Relaxed structures from a DFT study of these cases:
- tricarbonyl(cycloheptatriene)molybdenum adsorbed on amorphous Ta2O5 with 4.7 OH per nm²
- the reaction O-H* + Mo(cht)(CO)3 → O-Mo(CO)3(cht·H)* (Mo(cht)(CO)3 = tricarbonyl(cycloheptatriene)molybdenum) on amorphous Ta2O5 with 4.7 OH per nm²
- the reaction Mo(cht)(CO)3 → Mo(cht)(CO)2* + CO (Mo(cht)(CO)3 = tricarbonyl(cycloheptatriene)molybdenum) on amorphous Ta2O5 with 4.7 OH per nm²

They can include metastable forms and reference structures, such as a clean host or a free molecule. Learned potentials proposed many of the starting structures, and made any amorphous part.

A slab (C9H20MoO68Ta24), relaxed in r2SCAN+rVV10 with the first 49 atoms held:
122
Lattice="11.1278 0 0 -0.443 11.4116 0 0 0 32.5" pbc="T T F"
H 3.724 9.519 6
H 2.882 7.387 6.176
O 2.842 9.295 6.318
O 2.924 6.495 6.567
H 0.595 9.244 6.573
H 1.854 0.684 7.546
O 0.745 9.534 7.479
H 6.773 5.905 7.679
O 9.882 7.999 7.74
O 7.698 6.181 7.752
O 4.599 10.292 7.785
O 2.536 0.328 8.125
O 4.84 5.154 8.054
Ta 2.679 9.712 8.248
Ta 3.183 6.081 8.387
O 7.596 0.341 8.471
O 9.711 10.951 8.577
H 5.228 4.592 8.747
O 1.61 5.16 8.701
O 10.525 2.332 8.774
O 10.202 5.142 8.752
Ta 9.133 6.652 8.841
O 3.209 7.957 8.753
Ta 5.841 0.005 9.033
O 1.934 2.64 8.963
Ta 10.502 9.309 9.037
O 4.866 1.625 9.154
Ta 9.224 1.087 9.33
Ta 0.372 3.85 9.551
O 7.918 2.576 9.663
O 1.227 9.526 9.707
Ta 3.028 1.444 9.814
O 8.508 8.423 9.819
O 3.427 10.754 9.916
O -0.254 7.551 10.128
O 3.652 5.792 10.381
O 8.093 5.994 10.474
O 5.946 4.169 10.618
O 5.814 10.594 10.649
Ta 7.89 4.029 10.814
O 9.86 3.814 10.904
O 9.649 0.663 11.041
O 5.704 8.032 10.97
O 10.435 9.963 11.014
O 1.763 1.004 11.234
O 3.557 2.826 11.165
O 1.224 3.877 11.188
Ta 7.494 7.897 11.373
O 2.809 8.551 11.393
Ta 4.329 4.608 11.542
Ta 0.821 8.448 11.541
Ta 4.355 9.564 11.644
Ta 0.234 0.007 12.211
O 1.277 6.731 12.399
O 11.047 2.04 12.535
O 7.766 9.381 12.475
O 8 3.525 12.595
O 3.707 11.162 12.615
Ta 1.936 2.701 12.707
O 1.004 9.987 12.704
O 10.301 8.088 12.787
O 2.927 4.605 12.937
O 5.382 5.505 12.88
Ta 10.027 3.589 12.995
O 9.981 5.436 12.957
O 7.74 6.822 13.003
O 4.856 8.979 13.363
O 1.585 0.879 13.688
O 3.518 2.31 13.731
O 9.741 11.102 13.704
O 0.779 3.916 13.822
Ta 1.738 5.829 13.974
Ta 9.681 6.974 14.099
Ta 3.408 0.399 14.215
Ta 8.271 10.107 14.185
O 6.762 11.218 14.217
Ta 6.52 5.936 14.304
O 2.956 7.21 14.367
O 9.402 3.223 14.791
O 0.18 6.523 14.971
O 8.716 8.432 14.995
O 2.918 10.039 15.03
Ta 4.054 8.544 15.137
O 8.349 5.665 15.158
O 5.661 7.2 15.233
O 6.27 4.275 15.262
H 3.445 4.415 15.27
O 4.957 0.826 15.355
O 2.694 4.905 15.632
Ta 7.983 3.765 15.91
Ta 6.594 0.299 16.024
O 2.453 0.988 16.203
O 7.431 1.991 16.22
O 5.456 9.726 16.167
O 8.103 10.742 16.163
C 2.391 2.085 16.679
H 10.715 4.934 16.795
O 3.617 7.915 16.912
H 8.379 10.201 16.907
H 3.523 6.97 17.078
H 5.468 9.442 17.09
H 1.034 6.685 17.284
Mo 2.313 3.772 17.47
O 8.301 4.269 17.687
C 0.21 4.769 17.666
H 10.604 2.777 17.791
O 6.424 0.057 17.943
C 4.184 3.306 17.851
C 1.077 5.868 17.998
H 9.088 4.643 18.101
O 5.232 2.934 18.185
C 0.179 3.475 18.237
H 6.412 0.85 18.49
C 2.028 5.968 18.974
H 2.619 6.877 18.976
C 1.079 2.912 19.18
H 0.993 1.841 19.321
C 2.204 3.571 19.716
C 2.217 5.031 20.132
H 2.879 2.932 20.276
H 3.181 5.247 20.595
H 1.454 5.216 20.9

A slab (C9H20MoO68Ta24), relaxed in r2SCAN+rVV10 with the first 49 atoms held:
122
Lattice="11.1278 0 0 -0.443 11.4116 0 0 0 32.5" pbc="T T F"
H 3.724 9.519 6
H 2.882 7.387 6.176
O 2.842 9.295 6.318
O 2.924 6.495 6.567
H 0.595 9.244 6.573
H 1.854 0.684 7.546
O 0.745 9.534 7.479
H 6.773 5.905 7.679
O 9.882 7.999 7.74
O 7.698 6.181 7.752
O 4.599 10.292 7.785
O 2.536 0.328 8.125
O 4.84 5.154 8.054
Ta 2.679 9.712 8.248
Ta 3.183 6.081 8.387
O 7.596 0.341 8.471
O 9.711 10.951 8.577
H 5.228 4.592 8.747
O 1.61 5.16 8.701
O 10.525 2.332 8.774
O 10.202 5.142 8.752
Ta 9.133 6.652 8.841
O 3.209 7.957 8.753
Ta 5.841 0.005 9.033
O 1.934 2.64 8.963
Ta 10.502 9.309 9.037
O 4.866 1.625 9.154
Ta 9.224 1.087 9.33
Ta 0.372 3.85 9.551
O 7.918 2.576 9.663
O 1.227 9.526 9.707
Ta 3.028 1.444 9.814
O 8.508 8.423 9.819
O 3.427 10.754 9.916
O -0.254 7.551 10.128
O 3.652 5.792 10.381
O 8.093 5.994 10.474
O 5.946 4.169 10.618
O 5.814 10.594 10.649
Ta 7.89 4.029 10.814
O 9.86 3.814 10.904
O 9.649 0.663 11.041
O 5.704 8.032 10.97
O 10.435 9.963 11.014
O 1.763 1.004 11.234
O 3.557 2.826 11.165
O 1.224 3.877 11.188
Ta 7.494 7.897 11.373
O 2.809 8.551 11.393
Ta 4.322 4.604 11.541
Ta 0.827 8.441 11.556
Ta 4.34 9.576 11.621
Ta -0.211 11.409 12.216
O 1.374 6.8 12.535
O 7.701 9.379 12.509
O -0.076 2.03 12.556
O 8 3.541 12.597
O 3.73 11.175 12.61
Ta 1.931 2.709 12.708
O 1.026 9.985 12.687
O 10.315 8.063 12.78
O 2.911 4.641 12.913
O 5.392 5.478 12.882
Ta 10.029 3.597 12.989
O 9.967 5.438 12.975
O 7.736 6.824 13.027
O 4.804 8.921 13.32
O 1.617 0.87 13.682
O 9.771 10.976 13.684
O 3.508 2.358 13.766
O 0.778 3.933 13.815
O 7.484 0.229 14.149
Ta 1.779 5.823 14.085
Ta 9.677 6.992 14.119
Ta 3.438 0.417 14.22
Ta 8.212 10.141 14.204
Ta 6.537 5.87 14.303
O 9.41 3.183 14.78
O 2.898 7.229 14.772
O 0.165 6.482 14.995
O 8.762 8.464 15.024
O 3.052 10.076 15.01
H 3.322 4.021 15.068
Ta 4.177 8.552 15.139
O 6.356 4.185 15.227
O 8.363 5.672 15.198
O 5.064 0.868 15.278
O 5.631 7.075 15.275
O 6.125 9.659 15.436
O 2.793 4.696 15.521
Ta 6.721 0.406 15.921
Ta 8.064 3.767 15.943
O 2.514 0.971 16.215
H 6.439 9.172 16.211
O 8.267 10.909 16.153
O 7.491 2.04 16.471
C 2.427 2.053 16.735
H 8.536 10.371 16.902
O 4.227 8.665 17.048
H -0.174 5.331 17.145
H 1.653 6.785 17.158
Mo 2.499 3.763 17.487
H 4.559 9.436 17.535
O 8.541 4.345 17.676
O 5.815 11.034 17.661
C 4.289 3.071 17.809
C 0.581 5.103 17.887
C 1.673 6.035 17.944
H 8.858 5.206 17.96
O 5.263 2.539 18.167
H 5.963 0.289 18.296
H 10.686 3.3 18.3
H 3.556 6.752 18.495
C 0.441 3.872 18.558
C 2.796 6.014 18.726
C 1.377 3.218 19.4
H 1.15 2.187 19.642
C 2.65 3.718 19.734
C 2.96 5.186 19.972
H 3.294 3.02 20.26
H 3.994 5.266 20.309
H 2.33 5.583 20.78

A slab (C10H20MoO69Ta24), relaxed in r2SCAN+rVV10 with the first 49 atoms held:
124
Lattice="11.1278 0 0 -0.443 11.4116 0 0 0 32.5" pbc="T T F"
H 3.724 9.519 6
H 2.882 7.387 6.176
O 2.842 9.295 6.318
O 2.924 6.495 6.567
H 0.595 9.244 6.573
H 1.854 0.684 7.546
O 0.745 9.534 7.479
H 6.773 5.905 7.679
O 9.882 7.999 7.74
O 7.698 6.181 7.752
O 4.599 10.292 7.785
O 2.536 0.328 8.125
O 4.84 5.154 8.054
Ta 2.679 9.712 8.248
Ta 3.183 6.081 8.387
O 7.596 0.341 8.471
O 9.711 10.951 8.577
H 5.228 4.592 8.747
O 1.61 5.16 8.701
O 10.525 2.332 8.774
O 10.202 5.142 8.752
Ta 9.133 6.652 8.841
O 3.209 7.957 8.753
Ta 5.841 0.005 9.033
O 1.934 2.64 8.963
Ta 10.502 9.309 9.037
O 4.866 1.625 9.154
Ta 9.224 1.087 9.33
Ta 0.372 3.85 9.551
O 7.918 2.576 9.663
O 1.227 9.526 9.707
Ta 3.028 1.444 9.814
O 8.508 8.423 9.819
O 3.427 10.754 9.916
O -0.254 7.551 10.129
O 3.652 5.792 10.381
O 8.093 5.994 10.474
O 5.946 4.169 10.618
O 5.814 10.594 10.649
Ta 7.89 4.029 10.814
O 9.86 3.814 10.904
O 9.649 0.663 11.041
O 5.704 8.032 10.97
O 10.435 9.963 11.014
O 1.763 1.004 11.234
O 3.557 2.826 11.165
O 1.224 3.877 11.188
Ta 7.494 7.897 11.373
O 2.809 8.551 11.393
Ta 0.807 8.432 11.546
Ta 4.327 4.613 11.553
Ta 4.379 9.51 11.601
Ta -0.211 11.405 12.222
O 1.217 6.765 12.413
O 7.701 9.407 12.467
O 3.782 11.198 12.51
O -0.032 2.031 12.565
O 8.011 3.511 12.586
Ta 1.961 2.713 12.715
O 10.199 8.098 12.716
O 0.993 9.984 12.724
O 5.373 5.521 12.88
Ta 10.042 3.595 12.973
O 2.92 4.592 12.954
O 9.963 5.431 13.004
O 7.693 6.822 12.999
O 4.825 8.982 13.33
O 3.586 2.28 13.675
O 9.702 11.118 13.697
O 1.642 0.871 13.777
O 0.798 3.919 13.848
Ta 1.724 5.829 14.014
Ta 3.496 0.373 14.079
Ta 9.635 7.031 14.089
O 3.074 7.122 14.219
Ta 8.179 10.178 14.159
Ta 6.487 5.946 14.326
O 6.733 11.337 14.253
O 9.406 3.171 14.745
O 0.137 6.67 14.921
O 8.638 8.491 14.973
O 2.9 10.053 15.002
Ta 3.998 8.511 15.113
O 6.285 4.268 15.237
O 8.322 5.688 15.164
O 5.647 7.22 15.283
O 4.811 0.773 15.487
O 2.305 5.288 15.838
Ta 8.009 3.743 15.86
Ta 6.511 0.316 16.146
O 5.442 9.656 16.064
O 7.975 10.723 16.212
O 7.381 2.03 16.274
H 1.773 4.643 16.312
H 6.125 9.043 16.364
H 2.959 6.919 16.757
O 3.321 7.826 16.777
H 8.352 10.197 16.921
H 2.666 0.898 17.126
H 2.875 10.087 17.505
O 8.563 4.26 17.601
H 8.767 5.175 17.809
O 6.209 0.149 17.944
H 4.669 1.907 17.937
C 2.874 0.742 18.185
C 2.846 10.719 18.384
O 6.289 8.088 18.59
H 1.927 0.878 18.718
C 3.853 1.805 18.656
H 3.359 2.786 18.675
C 5.842 9.071 18.976
H 2.729 8.993 19.614
C 2.806 10.076 19.595
Mo 5.087 10.759 19.752
C 4.414 1.553 20.015
H 5.022 2.372 20.392
C 7.19 0.185 20.473
C 3.071 10.732 20.839
O 8.104 0.701 20.933
C 4.01 0.656 20.996
C 5.414 9.666 21.366
H 2.897 10.175 21.751
H 4.315 0.888 22.012
O 5.694 9.011 22.272

A slab (H12O66Ta24), relaxed in r2SCAN+rVV10 with the first 49 atoms held:
102
Lattice="11.1278 0 0 -0.443 11.4116 0 0 0 32.5" pbc="T T F"
H 3.724 9.519 6
H 2.882 7.387 6.176
O 2.842 9.295 6.318
O 2.924 6.495 6.567
H 0.595 9.244 6.573
H 1.854 0.684 7.546
O 0.745 9.534 7.479
H 6.773 5.905 7.679
O 9.882 7.999 7.74
O 7.698 6.181 7.752
O 4.599 10.292 7.785
O 2.536 0.328 8.125
O 4.84 5.154 8.054
Ta 2.679 9.712 8.248
Ta 3.183 6.081 8.387
O 7.596 0.341 8.471
O 9.711 10.951 8.577
H 5.228 4.592 8.747
O 1.61 5.16 8.701
O 10.525 2.332 8.774
O 10.202 5.142 8.752
Ta 9.133 6.652 8.841
O 3.209 7.957 8.753
Ta 5.841 0.005 9.033
O 1.934 2.64 8.963
Ta 10.502 9.309 9.037
O 4.866 1.625 9.154
Ta 9.224 1.087 9.33
Ta 0.372 3.85 9.551
O 7.918 2.576 9.663
O 1.227 9.526 9.707
Ta 3.028 1.444 9.814
O 8.508 8.423 9.819
O 3.427 10.754 9.916
O -0.254 7.551 10.128
O 3.652 5.792 10.381
O 8.093 5.994 10.474
O 5.946 4.169 10.618
O 5.814 10.594 10.649
Ta 7.89 4.029 10.814
O 9.86 3.814 10.904
O 9.649 0.663 11.041
O 5.704 8.032 10.97
O 10.435 9.963 11.014
O 1.763 1.004 11.234
O 3.557 2.826 11.165
O 1.224 3.877 11.188
Ta 7.494 7.897 11.373
O 2.809 8.551 11.393
Ta 4.31 4.603 11.552
Ta 0.819 8.404 11.568
Ta 4.361 9.532 11.571
Ta -0.198 11.391 12.214
O 1.331 6.797 12.51
O 7.671 9.396 12.498
O 3.806 11.244 12.479
O -0.055 2.018 12.583
O 7.995 3.514 12.585
Ta 1.928 2.745 12.724
O 1.026 9.979 12.698
O 10.257 8.068 12.752
O 2.894 4.659 12.922
O 5.388 5.478 12.889
Ta 10.021 3.588 12.978
O 9.922 5.429 13.01
O 7.705 6.837 13.028
O 4.797 9.002 13.309
O 1.67 0.88 13.745
O 3.549 2.377 13.729
O 9.74 10.988 13.667
O 0.75 3.945 13.808
Ta 3.532 0.434 14.051
Ta 1.761 5.839 14.148
Ta 9.652 7.016 14.118
O 7.43 0.284 14.153
Ta 8.17 10.177 14.189
Ta 6.499 5.904 14.321
O 2.863 7.336 14.682
O 9.361 3.157 14.765
O 0.129 6.537 14.998
O 8.721 8.508 15.004
O 3.011 10.174 14.983
Ta 4.13 8.622 15.122
O 8.337 5.697 15.207
O 5.577 7.134 15.248
O 6.335 4.241 15.273
O 4.977 0.875 15.353
O 6.092 9.711 15.44
H 3.173 4.124 15.587
O 2.586 4.884 15.593
Ta 6.69 0.454 15.924
Ta 8.073 3.799 15.942
O 8.245 10.981 16.129
H 6.399 9.224 16.217
O 7.376 2.109 16.528
H 8.51 10.449 16.883
O 4.152 8.728 17.021
H 4.522 9.45 17.548
O 8.714 4.342 17.632
O 5.868 11.036 17.671
H 9.117 5.183 17.858
H 6.266 0.201 18.44

A slab (C9H20MoO68Ta24), relaxed in r2SCAN+rVV10 with the first 49 atoms held:
122
Lattice="11.1278 0 0 -0.443 11.4116 0 0 0 32.5" pbc="T T F"
H 3.724 9.519 6
H 2.882 7.387 6.176
O 2.842 9.295 6.318
O 2.924 6.495 6.567
H 0.595 9.244 6.573
H 1.854 0.684 7.546
O 0.745 9.534 7.479
H 6.773 5.905 7.679
O 9.882 7.999 7.74
O 7.698 6.181 7.752
O 4.599 10.292 7.785
O 2.536 0.328 8.125
O 4.84 5.154 8.054
Ta 2.679 9.712 8.248
Ta 3.183 6.081 8.387
O 7.596 0.341 8.471
O 9.711 10.951 8.577
H 5.228 4.592 8.747
O 1.61 5.16 8.701
O 10.525 2.332 8.774
O 10.202 5.142 8.752
Ta 9.133 6.652 8.841
O 3.209 7.957 8.753
Ta 5.841 0.005 9.033
O 1.934 2.64 8.963
Ta 10.502 9.309 9.037
O 4.866 1.625 9.154
Ta 9.224 1.087 9.33
Ta 0.372 3.85 9.551
O 7.918 2.576 9.663
O 1.227 9.526 9.707
Ta 3.028 1.444 9.814
O 8.508 8.423 9.819
O 3.427 10.754 9.916
O -0.254 7.551 10.128
O 3.652 5.792 10.381
O 8.093 5.994 10.474
O 5.946 4.169 10.618
O 5.814 10.594 10.649
Ta 7.89 4.029 10.814
O 9.86 3.814 10.904
O 9.649 0.663 11.041
O 5.704 8.032 10.97
O 10.435 9.963 11.014
O 1.763 1.004 11.234
O 3.557 2.826 11.165
O 1.224 3.877 11.188
Ta 7.494 7.897 11.373
O 2.809 8.551 11.393
Ta 4.326 4.615 11.546
Ta 0.816 8.435 11.564
Ta 4.365 9.524 11.569
Ta 0.226 0 12.221
O 7.678 9.396 12.498
O 3.808 11.225 12.485
O -0.073 2.032 12.595
O 7.992 3.486 12.57
O 1.381 6.809 12.559
Ta 1.916 2.734 12.721
O 1.031 9.993 12.681
O 5.371 5.613 12.801
O 10.31 8.046 12.778
O 2.915 4.641 12.939
Ta 9.978 3.581 13.03
O 9.918 5.418 13.03
O 7.744 6.845 13.017
O 4.773 8.953 13.305
O 1.639 0.864 13.732
O 9.739 10.988 13.67
O 3.505 2.359 13.763
O 0.773 3.944 13.839
O 7.441 0.296 14.138
Ta 3.504 0.39 14.053
Ta 1.783 5.828 14.11
Ta 9.656 7.008 14.145
Ta 8.157 10.181 14.194
Ta 6.501 5.906 14.275
O 9.294 3.219 14.796
O 2.863 7.261 14.816
O 6.389 4.162 14.961
O 0.152 6.496 14.995
O 8.757 8.525 15.006
O 2.99 10.119 14.954
Ta 4.157 8.585 15.129
H 3.202 3.96 15.201
O 8.298 5.767 15.241
O 4.96 0.835 15.307
O 5.55 7.083 15.272
O 6.133 9.676 15.371
O 2.789 4.741 15.602
Ta 6.682 0.483 15.904
Ta 8.017 3.879 16.022
H 6.455 9.192 16.143
O 8.213 10.995 16.139
O 7.309 2.144 16.493
H 8.47 10.48 16.908
O 4.223 8.822 17.017
H 0.497 5.634 17.097
H 4.663 9.587 17.436
O 9.132 4.22 17.518
C 5.334 4.808 17.511
O 6.55 4.783 17.497
H 1.925 7.461 17.56
O 5.817 11.038 17.625
Mo 3.49 4.706 17.715
C 3.994 2.838 17.873
C 1.13 5.507 17.97
H 5.781 0.237 18.203
O 4.345 1.764 18.168
H 0.32 3.599 18.188
C 2.064 6.582 18.179
H 8.944 4.744 18.299
C 1.022 4.308 18.612
C 3.167 6.615 19.043
H 3.767 7.514 18.982
C 3.706 5.546 19.811
C 1.676 3.952 19.916
C 3.163 4.248 19.897
H 1.538 2.885 20.097
H 4.686 5.724 20.239
H 3.784 3.526 20.417
H 1.187 4.479 20.747

A slab (C10H20MoO69Ta24), relaxed in r2SCAN+rVV10 with the first 49 atoms held:
124
Lattice="11.1278 0 0 -0.443 11.4116 0 0 0 32.5" pbc="T T F"
H 3.724 9.519 6
H 2.882 7.387 6.176
O 2.842 9.295 6.318
O 2.924 6.495 6.567
H 0.595 9.244 6.573
H 1.854 0.684 7.546
O 0.745 9.534 7.479
H 6.773 5.905 7.679
O 9.882 7.999 7.74
O 7.698 6.181 7.752
O 4.599 10.292 7.785
O 2.536 0.328 8.125
O 4.84 5.154 8.054
Ta 2.679 9.712 8.248
Ta 3.183 6.081 8.387
O 7.596 0.341 8.471
O 9.711 10.951 8.577
H 5.228 4.592 8.747
O 1.61 5.16 8.701
O 10.525 2.332 8.774
O 10.202 5.142 8.752
Ta 9.133 6.652 8.841
O 3.209 7.957 8.753
Ta 5.841 0.005 9.033
O 1.934 2.64 8.963
Ta 10.502 9.309 9.037
O 4.866 1.625 9.154
Ta 9.224 1.087 9.33
Ta 0.372 3.85 9.551
O 7.918 2.576 9.663
O 1.227 9.526 9.707
Ta 3.028 1.444 9.814
O 8.508 8.423 9.819
O 3.427 10.754 9.916
O -0.254 7.551 10.128
O 3.652 5.792 10.381
O 8.093 5.994 10.474
O 5.946 4.169 10.618
O 5.814 10.594 10.649
Ta 7.89 4.029 10.814
O 9.86 3.814 10.904
O 9.649 0.663 11.041
O 5.704 8.032 10.97
O 10.435 9.963 11.014
O 1.763 1.004 11.234
O 3.557 2.826 11.165
O 1.224 3.877 11.188
Ta 7.494 7.897 11.373
O 2.809 8.551 11.393
Ta 4.322 4.608 11.554
Ta 0.803 8.418 11.554
Ta 4.371 9.524 11.592
Ta -0.208 11.401 12.214
O 1.225 6.777 12.426
O 7.695 9.41 12.462
O 3.75 11.191 12.515
O -0.047 2.028 12.556
O 8.002 3.496 12.582
Ta 1.949 2.708 12.716
O 10.177 8.082 12.699
O 0.989 9.975 12.725
O 5.374 5.478 12.906
Ta 10.024 3.579 12.975
O 2.913 4.588 12.954
O 9.956 5.417 13.001
O 7.669 6.823 13.006
O 4.868 9.042 13.345
O 3.56 2.268 13.679
O 9.705 11.098 13.686
O 1.612 0.862 13.76
O 0.779 3.91 13.841
Ta 1.696 5.789 14.032
Ta 3.447 0.352 14.087
Ta 9.629 7.016 14.083
O 3.021 7.194 14.198
Ta 8.198 10.161 14.158
O 6.712 11.345 14.211
Ta 6.477 5.931 14.348
O 9.372 3.15 14.749
O 0.126 6.672 14.916
O 8.645 8.491 14.961
O 2.883 10.036 14.985
O 8.328 5.666 15.149
Ta 4.014 8.503 15.056
O 6.282 4.296 15.32
O 5.594 7.191 15.298
O 4.79 0.793 15.472
O 2.312 5.301 15.776
Ta 8.041 3.756 15.906
Ta 6.52 0.325 16.017
O 5.43 9.732 16.094
O 8.037 10.797 16.134
O 7.308 2.038 16.292
H 2.612 5.973 16.406
O 0.658 1.917 16.722
H 4.454 3.288 16.686
O 3.405 7.904 16.834
H 5.666 9.328 16.937
H 8.344 10.269 16.875
H 2.84 8.442 17.393
C 1.252 2.475 17.539
H 4.315 5.474 17.523
O 8.618 4.225 17.617
H 3.956 1.275 17.846
C 4.309 3.376 17.758
O 6.435 0.006 17.94
H 9.414 4.723 17.877
O -0.064 5.489 18.223
C 4.212 4.681 18.255
H 6.835 0.647 18.534
C 4.102 2.147 18.472
C 0.85 4.815 18.497
Mo 2.234 3.507 18.909
C 3.831 5.098 19.573
H 3.519 6.134 19.649
C 3.942 1.989 19.832
H 3.656 1.002 20.175
C 1.06 2.821 20.336
C 3.7 4.299 20.694
H 5.501 3.114 20.818
C 4.413 2.98 20.869
O 0.421 2.412 21.206
H 3.267 4.756 21.575
H 4.186 2.585 21.859
